Relaxed surfaces of Ti3AsC2 (P63/mmc)

Miller indices refer to the conventional cell with roughly a = 3.1 Å, c = 17.0 Å. A slab's termination, or an adsorbate's site, needn't be the most stable one. Unless it was free, the lattice is the bulk crystal's, which may come from another functional.

A (0001) slab with As beyond the crystal's formula (As3C4Ti6), relaxed in r2SCAN:
13
Lattice="3.1597 0 0 -1.5799 2.7364 0 0 0 31.6148" pbc="T T F"
As 0 0 7.164
Ti 0 1.824 9.234
C 1.58 0.912 10.313
Ti 0 0 11.591
C 0 1.824 12.856
Ti 1.58 0.912 13.94
As 0 0 15.807
Ti 1.58 0.912 17.675
C 0 1.824 18.759
Ti 0 0 20.024
C 1.58 0.912 21.301
Ti 0 1.824 22.381
As 0 0 24.451

A (0001) slab with As4Ti2 beyond the crystal's formula (As8C8Ti14), relaxed in r2SCAN:
30
Lattice="3.1597 0 0 0 5.4728 0 0 0 40.0721" pbc="T T F"
As 1.58 0.744 9.629
As 0 3.445 9.632
Ti 1.58 2.555 11.676
Ti 0 5.291 11.668
C 0 1.642 12.816
C 1.58 4.38 12.814
Ti 1.58 0.729 13.973
Ti 0 3.467 13.973
As 1.58 2.556 15.81
As 0 5.292 15.808
Ti 1.58 0.73 17.696
Ti 0 3.466 17.696
C 0 1.642 18.766
C 1.58 4.379 18.766
Ti 1.58 2.554 20.036
Ti 0 5.29 20.036
C 1.58 0.729 21.306
C 0 3.465 21.306
Ti 0 1.642 22.377
Ti 1.58 4.378 22.377
As 1.58 2.553 24.264
As 0 5.288 24.262
Ti 0 1.642 26.099
Ti 1.58 4.377 26.099
C 1.58 0.73 27.256
C 0 3.464 27.258
Ti 1.58 2.553 28.404
Ti 0 5.289 28.396
As 0 1.627 30.443
As 1.58 4.399 30.44
